Relaxed structures: F-43m BeSe(110) on Pm-3m SrTiO3(100)

5 cells of BeSe(110) on 6 of SrTiO3(100), with [1-11] along [012]; the film is strained by +1.5% and −4.3% in the plane and +0.1% along its normal. The learned potential PET-MAD placed the film on the substrate, for up to three pairs of terminations. DFT then relaxed up to 6 Å on each side of the interface, with the rest of the substrate held and the rest of the film rigid, and the same atoms of each slab alone.

The interface (50 Be, 90 O, 50 Se, 30 Sr and 30 Ti atoms), relaxed in r2SCAN+rVV10:
250
Lattice="3.902 7.804 0 -7.804 7.804 0 0 0 50.4" pbc="T T F"
O -1.954 5.85 6.785
O 1.948 5.85 6.785
O -5.856 9.752 6.785
O -1.954 9.752 6.785
O 1.948 9.752 6.785
O -1.954 13.654 6.785
Sr -3.898 3.904 6.994
Sr 0.004 3.904 6.994
Sr -7.8 7.806 6.994
Sr -3.898 7.806 6.994
Sr 0.004 7.806 6.994
Sr -3.898 11.708 6.994
O -0.001 1.949 8.731
Ti -1.95 1.952 8.686
O -1.952 3.9 8.73
O 1.95 3.9 8.73
Ti -5.852 5.854 8.686
O -3.903 5.851 8.731
Ti -1.95 5.854 8.686
O -0.001 5.851 8.731
Ti 1.952 5.854 8.686
O -5.854 7.802 8.73
O -1.952 7.802 8.73
O 1.95 7.802 8.73
Ti -5.852 9.756 8.686
O -3.903 9.753 8.731
Ti -1.95 9.756 8.686
O -0.001 9.753 8.731
O -1.952 11.704 8.73
O -3.903 13.655 8.731
Sr -3.9 3.903 10.739
Sr 0.002 3.903 10.739
O -1.952 5.851 10.697
O 1.95 5.851 10.697
Sr -7.802 7.805 10.739
Sr -3.9 7.805 10.739
Sr 0.002 7.805 10.739
O -5.854 9.753 10.697
O -1.952 9.753 10.697
O 1.95 9.753 10.697
Sr -3.9 11.707 10.739
O -1.952 13.655 10.697
Ti -1.951 1.951 12.632
O 0 1.951 12.632
O -1.951 3.902 12.632
O 1.951 3.902 12.632
Ti -5.853 5.853 12.632
O -3.902 5.853 12.632
Ti -1.951 5.853 12.632
O 0 5.853 12.632
Ti 1.951 5.853 12.632
O -5.853 7.804 12.632
O -1.951 7.804 12.632
O 1.951 7.804 12.632
Ti -5.853 9.755 12.632
O -3.902 9.755 12.632
Ti -1.951 9.755 12.632
O 0 9.755 12.632
O -1.951 11.706 12.632
O -3.902 13.657 12.632
Sr 0 0 14.583
O -1.951 1.951 14.583
Sr -3.902 3.902 14.583
Sr 0 3.902 14.583
O -5.853 5.853 14.583
O -1.951 5.853 14.583
O 1.951 5.853 14.583
Sr -3.902 7.804 14.583
Sr 0 7.804 14.583
O -5.853 9.755 14.583
O -1.951 9.755 14.583
Sr -3.902 11.706 14.583
Ti -1.951 1.951 16.534
O 0 1.951 16.534
O -1.951 3.902 16.534
O 1.951 3.902 16.534
Ti -5.853 5.853 16.534
O -3.902 5.853 16.534
Ti -1.951 5.853 16.534
O 0 5.853 16.534
Ti 1.951 5.853 16.534
O -5.853 7.804 16.534
O -1.951 7.804 16.534
O 1.951 7.804 16.534
Ti -5.853 9.755 16.534
O -3.902 9.755 16.534
Ti -1.951 9.755 16.534
O 0 9.755 16.534
O -1.951 11.706 16.534
O -3.902 13.657 16.534
Sr 0 0 18.485
O -1.951 1.951 18.485
Sr -3.902 3.902 18.485
Sr 0 3.902 18.485
O -5.853 5.853 18.485
O -1.951 5.853 18.485
O 1.951 5.853 18.485
Sr -3.902 7.804 18.485
Sr 0 7.804 18.485
O -5.853 9.755 18.485
O -1.951 9.755 18.485
Sr -3.902 11.706 18.485
O 0.005 1.91 20.328
O -1.933 3.909 20.446
O -3.898 5.832 20.402
Ti -5.868 5.872 20.387
Ti -1.964 5.878 20.412
Ti 1.936 5.866 20.44
O -1.944 7.81 20.373
Ti -5.9 9.792 20.432
Ti -1.968 9.772 20.423
O -5.847 11.682 20.369
O -1.955 11.685 20.402
O -3.886 13.66 20.397
Ti -1.951 1.983 20.458
O 0.003 5.841 20.457
O -5.831 7.788 20.461
O 1.94 7.783 20.474
O -3.908 9.742 20.518
O 0.028 9.762 20.472
Sr 3.866 7.782 22.344
O -1.935 13.563 22.347
O -1.732 1.977 22.403
Sr -3.924 3.965 22.423
Sr 0.005 3.994 22.447
O 2.038 5.679 22.361
O -2.003 5.965 22.365
Sr -3.906 7.795 22.397
Sr -0.026 7.819 22.442
O -1.886 9.714 22.393
O -6.099 9.818 22.425
Sr -3.907 11.734 22.43
O 1.976 7.76 24.029
O -1.978 3.939 24.115
O 0.059 5.88 24.135
O -5.98 7.777 24.089
O -3.927 9.715 24.075
Ti -2.03 5.943 24.244
Ti -2.035 13.724 24.174
Ti -2.077 2.097 24.302
O -3.907 5.888 24.313
Ti 1.897 5.989 24.273
O -0.015 9.698 24.342
Ti -5.684 9.761 24.278
Ti -1.911 9.814 24.256
O -1.933 11.646 24.278
O -3.868 13.553 24.277
O -1.952 7.795 24.368
O 1.824 3.714 24.493
O -0.787 1.91 25.533
Be -0.537 1.224 26.849
Se -0.834 5.507 27.026
Se 2.339 6.981 26.984
Se -6.147 8.634 27.018
Se -3.852 3.92 27.062
Se -3.023 10.177 27.06
Be 0.306 7.227 27.515
Be -5.105 10.39 27.518
Be -2.839 5.665 27.637
Be -1.96 11.914 27.613
Se -1.15 2.358 28.849
Se 1.939 3.999 28.941
Be -0.253 4.331 28.875
Be 2.892 5.969 28.867
Be -5.662 7.56 28.906
Be -2.512 9.078 28.93
Be 0.628 10.643 28.912
Se -2.741 13.393 28.947
Se -3.523 7.139 29.006
Se -0.37 8.672 28.962
Be -0.604 1.288 30.719
Se -0.768 5.519 30.741
Se 2.355 7.098 30.742
Se -3.889 3.973 30.763
Be -2.921 5.942 30.801
Be 0.199 7.497 30.781
Se -6.245 8.67 30.756
Se -3.113 10.234 30.755
Be -5.28 10.64 30.772
Be -2.143 12.209 30.778
Se -1.164 2.422 32.581
Se 1.957 3.983 32.581
Be -0.201 4.395 32.581
Be 2.92 5.956 32.581
Se -3.506 7.104 32.581
Be -5.664 7.517 32.581
Se -0.384 8.665 32.581
Be -2.543 9.077 32.581
Be 0.579 10.638 32.581
Se -2.725 13.348 32.581
Be -0.592 1.274 34.407
Se -3.896 3.983 34.406
Se -0.774 5.543 34.406
Be -2.933 5.956 34.407
Se 2.347 7.104 34.406
Be 0.189 7.517 34.407
Se -6.237 8.665 34.406
Se -3.115 10.226 34.406
Be -5.274 10.638 34.407
Be -2.152 12.199 34.407
Se -1.164 2.422 36.231
Se 1.957 3.983 36.231
Be -0.201 4.395 36.231
Be 2.92 5.956 36.231
Se -3.506 7.104 36.231
Be -5.664 7.517 36.231
Se -0.384 8.665 36.231
Be -2.543 9.077 36.231
Be 0.579 10.638 36.231
Se -2.725 13.348 36.231
Be -0.592 1.274 38.056
Se -3.896 3.983 38.056
Se -0.774 5.543 38.056
Be -2.933 5.956 38.056
Se 2.347 7.104 38.056
Be 0.189 7.517 38.056
Se -6.237 8.665 38.056
Se -3.115 10.226 38.056
Be -5.274 10.638 38.056
Be -2.152 12.199 38.056
Se -1.161 2.414 39.879
Se 1.96 3.975 39.879
Be -0.199 4.39 39.856
Be 2.923 5.951 39.856
Se -3.502 7.096 39.879
Be -5.662 7.512 39.856
Se -0.381 8.657 39.879
Be -2.54 9.073 39.856
Be 0.581 10.633 39.856
Se -2.722 13.339 39.879
Se -3.899 3.987 41.681
Se -0.778 5.548 41.681
Se 2.344 7.109 41.681
Se -6.241 8.669 41.681
Se -3.119 10.23 41.681
Be -0.597 1.283 41.75
Be -2.938 5.966 41.75
Be 0.184 7.526 41.75
Be -5.279 10.648 41.75
Be -2.158 12.209 41.75
Be -0.035 4.063 43.066
Be -5.498 7.184 43.066
Be -2.377 8.745 43.066
Be 0.745 10.306 43.066
Be -4.718 13.427 43.066
Se -1.125 2.342 43.634
Se -3.466 7.025 43.634
Se -0.345 8.585 43.634
Se -5.807 11.707 43.634
Se -2.686 13.268 43.634

The strained slab of F-43m BeSe(110) alone (50 Be and 50 Se atoms), relaxed in r2SCAN+rVV10:
100
Lattice="3.902 7.804 0 -7.804 7.804 0 0 0 30.24" pbc="T T F"
Se -3.841 3.896 6.804
Se -0.719 5.457 6.805
Se 2.403 7.018 6.804
Se -6.181 8.579 6.804
Se -3.06 10.139 6.804
Be -0.409 0.936 7.372
Be -2.751 5.617 7.374
Be 0.37 7.178 7.374
Be -5.092 10.3 7.373
Be -1.971 11.861 7.374
Be -0.19 4.398 8.688
Be 2.932 5.959 8.688
Be -5.653 7.52 8.687
Be -2.531 9.081 8.688
Be 0.59 10.642 8.688
Se -1.151 2.419 8.758
Se 1.97 3.98 8.758
Se -3.493 7.102 8.758
Se -0.371 8.663 8.758
Se -2.712 13.345 8.758
Be -0.573 1.263 10.583
Se -3.877 3.969 10.559
Se -0.755 5.529 10.56
Be -2.914 5.946 10.583
Se 2.366 7.09 10.56
Be 0.207 7.506 10.583
Se -6.217 8.651 10.559
Se -3.096 10.211 10.559
Be -5.256 10.628 10.583
Be -2.134 12.188 10.582
Se -1.149 2.417 12.383
Se 1.973 3.977 12.383
Be -0.186 4.39 12.384
Be 2.936 5.95 12.384
Se -3.49 7.099 12.383
Be -5.648 7.511 12.384
Se -0.368 8.66 12.383
Be -2.527 9.072 12.384
Be 0.595 10.633 12.384
Se -2.709 13.342 12.383
Be -0.576 1.268 14.209
Se -3.88 3.977 14.208
Se -0.758 5.538 14.208
Be -2.917 5.95 14.209
Se 2.363 7.099 14.208
Be 0.205 7.511 14.209
Se -6.221 8.66 14.208
Se -3.1 10.22 14.208
Be -5.258 10.633 14.209
Be -2.137 12.194 14.209
Se -1.149 2.417 16.033
Se 1.973 3.977 16.033
Be -0.186 4.39 16.034
Be 2.936 5.95 16.034
Se -3.49 7.099 16.033
Be -5.648 7.511 16.034
Se -0.368 8.66 16.033
Be -2.527 9.072 16.034
Be 0.595 10.633 16.034
Se -2.709 13.342 16.033
Be -0.576 1.268 17.859
Se -3.88 3.977 17.858
Se -0.758 5.538 17.858
Be -2.917 5.95 17.859
Se 2.363 7.099 17.858
Be 0.205 7.511 17.859
Se -6.221 8.66 17.858
Se -3.1 10.22 17.858
Be -5.258 10.633 17.859
Be -2.137 12.194 17.859
Se -1.145 2.408 19.681
Se 1.976 3.969 19.681
Be -0.183 4.385 19.659
Be 2.938 5.946 19.659
Se -3.487 7.091 19.681
Be -5.646 7.506 19.659
Se -0.365 8.652 19.681
Be -2.524 9.067 19.659
Be 0.597 10.628 19.659
Se -2.706 13.334 19.681
Se -3.884 3.982 21.484
Se -0.762 5.542 21.484
Se 2.36 7.103 21.484
Se -6.225 8.664 21.484
Se -3.103 10.225 21.484
Be -0.581 1.278 21.552
Be -2.922 5.96 21.552
Be 0.199 7.521 21.552
Be -5.263 10.643 21.552
Be -2.142 12.203 21.552
Be -0.02 4.057 22.868
Be -5.482 7.179 22.868
Be -2.361 8.74 22.868
Be 0.761 10.3 22.868
Be -4.702 13.422 22.868
Se -1.109 2.337 23.437
Se -3.45 7.019 23.437
Se -0.329 8.58 23.437
Se -5.792 11.702 23.437
Se -2.67 13.262 23.437

The interface (50 Be, 90 O, 50 Se, 30 Sr and 30 Ti atoms), relaxed in r2SCAN+rVV10:
250
Lattice="3.902 7.804 0 -7.804 7.804 0 0 0 50.4" pbc="T T F"
O 0.046 1.979 6.656
O -1.913 3.936 6.65
Ti -2.012 5.807 6.744
Ti 1.89 5.807 6.744
O -3.856 5.881 6.656
O 0.046 5.881 6.656
O -5.815 7.838 6.65
O -1.913 7.838 6.65
O 1.989 7.838 6.65
Ti -5.914 9.709 6.744
Ti -2.012 9.709 6.744
Ti 1.89 9.709 6.744
O -3.856 9.783 6.656
O 0.046 9.783 6.656
O -5.815 11.74 6.65
O -1.913 11.74 6.65
Ti -2.012 13.611 6.744
O -3.856 13.685 6.656
Sr -0.035 3.886 8.484
Sr -3.937 7.788 8.484
Sr -0.035 7.788 8.484
Sr 3.867 7.788 8.484
Sr -3.937 11.69 8.484
Sr -0.035 11.69 8.484
O -1.932 1.957 8.585
O -5.834 5.859 8.585
O -1.932 5.859 8.585
O 1.969 5.859 8.585
O -5.834 9.761 8.585
O -1.932 9.761 8.585
O 0.022 1.952 10.535
O -1.923 3.902 10.536
O -3.88 5.854 10.535
O 0.022 5.854 10.535
O -5.825 7.804 10.536
O -1.923 7.804 10.536
O 1.979 7.804 10.536
O -3.88 9.755 10.535
O 0.022 9.755 10.535
O -5.825 11.706 10.536
O -1.923 11.706 10.536
O -3.88 13.658 10.535
Ti -1.994 5.85 10.553
Ti 1.908 5.85 10.553
Ti -5.896 9.752 10.553
Ti -1.994 9.752 10.553
Ti 1.908 9.752 10.553
Ti -1.994 13.654 10.553
Sr 0 0 12.474
O -1.951 1.951 12.474
Sr -3.902 3.902 12.474
Sr 0 3.902 12.474
O -5.853 5.853 12.474
O -1.951 5.853 12.474
O 1.951 5.853 12.474
Sr -3.902 7.804 12.474
Sr 0 7.804 12.474
O -5.853 9.755 12.474
O -1.951 9.755 12.474
Sr -3.902 11.706 12.474
Ti -1.951 1.951 14.425
O 0 1.951 14.425
O -1.951 3.902 14.425
O 1.951 3.902 14.425
Ti -5.853 5.853 14.425
O -3.902 5.853 14.425
Ti -1.951 5.853 14.425
O 0 5.853 14.425
Ti 1.951 5.853 14.425
O -5.853 7.804 14.425
O -1.951 7.804 14.425
O 1.951 7.804 14.425
Ti -5.853 9.755 14.425
O -3.902 9.755 14.425
Ti -1.951 9.755 14.425
O 0 9.755 14.425
O -1.951 11.706 14.425
O -3.902 13.657 14.425
Sr 0 0 16.376
O -1.951 1.951 16.376
Sr -3.902 3.902 16.376
Sr 0 3.902 16.376
O -5.853 5.853 16.376
O -1.951 5.853 16.376
O 1.951 5.853 16.376
Sr -3.902 7.804 16.376
Sr 0 7.804 16.376
O -5.853 9.755 16.376
O -1.951 9.755 16.376
Sr -3.902 11.706 16.376
Ti -1.951 1.951 18.327
O 0 1.951 18.327
O -1.951 3.902 18.327
O 1.951 3.902 18.327
Ti -5.853 5.853 18.327
O -3.902 5.853 18.327
Ti -1.951 5.853 18.327
O 0 5.853 18.327
Ti 1.951 5.853 18.327
O -5.853 7.804 18.327
O -1.951 7.804 18.327
O 1.951 7.804 18.327
Ti -5.853 9.755 18.327
O -3.902 9.755 18.327
Ti -1.951 9.755 18.327
O 0 9.755 18.327
O -1.951 11.706 18.327
O -3.902 13.657 18.327
Sr -3.9 3.902 20.227
Sr -0.001 3.898 20.232
Sr -7.801 7.803 20.226
Sr -3.903 7.801 20.23
Sr -0.002 7.803 20.227
Sr -3.904 11.705 20.227
O -1.957 1.975 20.264
O -1.943 5.846 20.276
O 1.952 5.836 20.261
O -5.842 5.867 20.262
O -1.957 9.744 20.261
O -5.861 9.758 20.275
O -0.002 1.956 22.225
O 0.003 5.849 22.232
O -3.888 5.851 22.227
O -5.852 7.803 22.248
O -1.946 7.807 22.234
O 1.946 7.806 22.166
O -3.916 9.758 22.22
O -0.007 9.761 22.237
O -1.951 11.705 22.185
O -3.894 13.655 22.22
O -1.95 3.901 22.27
O 1.951 3.907 22.257
Ti -1.945 5.849 22.283
Ti 1.947 5.854 22.263
Ti 1.952 9.745 22.271
Ti -5.854 9.751 22.283
Ti -1.957 9.754 22.263
Ti -1.947 13.648 22.27
Sr 0.002 3.888 24.002
Sr -3.893 7.792 23.975
Sr 0.008 7.809 23.975
Sr 3.886 7.797 23.952
Sr -3.894 11.716 23.965
Sr -0.011 11.699 23.967
O -1.925 5.881 24.206
O 1.971 5.936 24.157
O 1.949 9.675 24.168
O -5.879 9.762 24.206
O -2.006 9.8 24.158
O -1.915 13.593 24.163
Se -1.906 3.708 27.139
Se 1.199 5.258 27.136
Se -1.093 9.93 27.142
Se -3.474 14.635 27.137
Se -4.238 8.389 27.179
Be -6.299 8.602 27.619
Be -0.848 5.465 27.654
Be 2.283 7.002 27.658
Be -3.126 10.112 27.693
Be -0.026 11.656 27.742
Be -1.371 2.63 29.012
Be 1.732 4.201 29.02
Be -3.701 7.309 29.041
Be -0.579 8.888 29.041
Be -2.931 13.561 29.023
Se 0.787 2.219 29.078
Se -4.676 5.341 29.1
Se -1.548 6.909 29.096
Se 1.573 8.455 29.089
Se -3.896 11.586 29.074
Se -1.933 3.761 30.892
Be -4.093 4.181 30.927
Se 1.189 5.322 30.899
Be -0.971 5.74 30.919
Be 2.15 7.301 30.92
Se -4.277 8.449 30.899
Be -6.438 8.865 30.913
Se -1.156 10.01 30.905
Be -3.316 10.429 30.917
Se -3.494 14.689 30.893
Se 0.794 2.21 32.728
Be -1.365 2.622 32.728
Be 1.757 4.183 32.728
Se -4.669 5.332 32.728
Se -1.547 6.892 32.728
Be -3.706 7.305 32.728
Se 1.574 8.453 32.728
Be -0.584 8.866 32.728
Se -3.889 11.575 32.728
Be -2.925 13.548 32.728
Se -1.938 3.771 34.553
Be -4.096 4.183 34.553
Se 1.184 5.332 34.553
Be -0.975 5.744 34.553
Be 2.147 7.305 34.553
Se -4.279 8.453 34.553
Be -6.437 8.866 34.553
Se -1.157 10.014 34.553
Be -3.316 10.426 34.553
Se -3.498 14.696 34.553
Se 0.794 2.21 36.378
Be -1.365 2.622 36.378
Be 1.757 4.183 36.378
Se -4.669 5.332 36.378
Se -1.547 6.892 36.378
Be -3.706 7.305 36.378
Se 1.574 8.453 36.378
Be -0.584 8.866 36.378
Se -3.889 11.575 36.378
Be -2.925 13.548 36.378
Se -1.938 3.771 38.203
Be -4.096 4.183 38.203
Se 1.184 5.332 38.203
Be -0.975 5.744 38.203
Be 2.147 7.305 38.203
Se -4.279 8.453 38.203
Be -6.437 8.866 38.203
Se -1.157 10.014 38.203
Be -3.316 10.426 38.203
Se -3.498 14.696 38.203
Se 0.797 2.202 40.025
Be -1.362 2.618 40.003
Be 1.759 4.178 40.003
Se -4.666 5.324 40.025
Se -1.544 6.884 40.025
Be -3.703 7.3 40.003
Se 1.577 8.445 40.025
Be -0.582 8.861 40.003
Se -3.885 11.567 40.025
Be -2.923 13.543 40.003
Se -1.941 3.775 41.828
Se 1.18 5.336 41.828
Se -4.282 8.457 41.828
Se -1.161 10.018 41.828
Se -3.502 14.701 41.828
Be -4.101 4.193 41.897
Be -0.98 5.754 41.897
Be 2.142 7.314 41.897
Be -6.442 8.875 41.897
Be -3.321 10.436 41.897
Be -1.199 2.29 43.213
Be 1.923 3.851 43.213
Be -3.54 6.972 43.213
Be -0.418 8.533 43.213
Be -2.76 13.216 43.213
Se 0.833 2.13 43.781
Se -4.629 5.252 43.781
Se -1.508 6.813 43.781
Se 1.614 8.374 43.781
Se -3.849 11.495 43.781
